Relaxed structures from a DFT study of the gas-phase protolysis TiF4 + N2H4 → Ti(NH2NH)F3 + HF

They can include metastable forms and fragments. Learned potentials proposed many of the starting structures.

A free molecule (3 F, 3 H, 2 N and 1 Ti atoms, singlet), relaxed in ωB97X-D3(BJ):
9
pbc="F F F"
Ti -0.226 0.096 1.036
F 0.788 1.496 1.443
F 0.405 -1.454 1.629
F -1.799 0.353 1.807
N -0.694 0.042 -0.757
H -1.294 0.057 -1.568
N 0.687 -0.147 -0.927
H 0.96 -1.059 -1.278
H 1.174 0.616 -1.386

The reactants' complex (4 F, 4 H, 2 N and 1 Ti atoms, singlet), relaxed in ωB97X-D3(BJ):
11
pbc="F F F"
Ti -0.095 0.143 1.448
F -0.559 0.495 3.111
F 1.589 0.69 1.512
F -1.293 1.174 0.63
F -0.337 -1.601 1.426
N -0.556 -0.341 -1.653
H -1.259 0.335 -1.377
H -0.26 -0.138 -2.602
N 0.536 -0.209 -0.746
H 1.052 -1.084 -0.746
H 1.182 0.536 -1.003
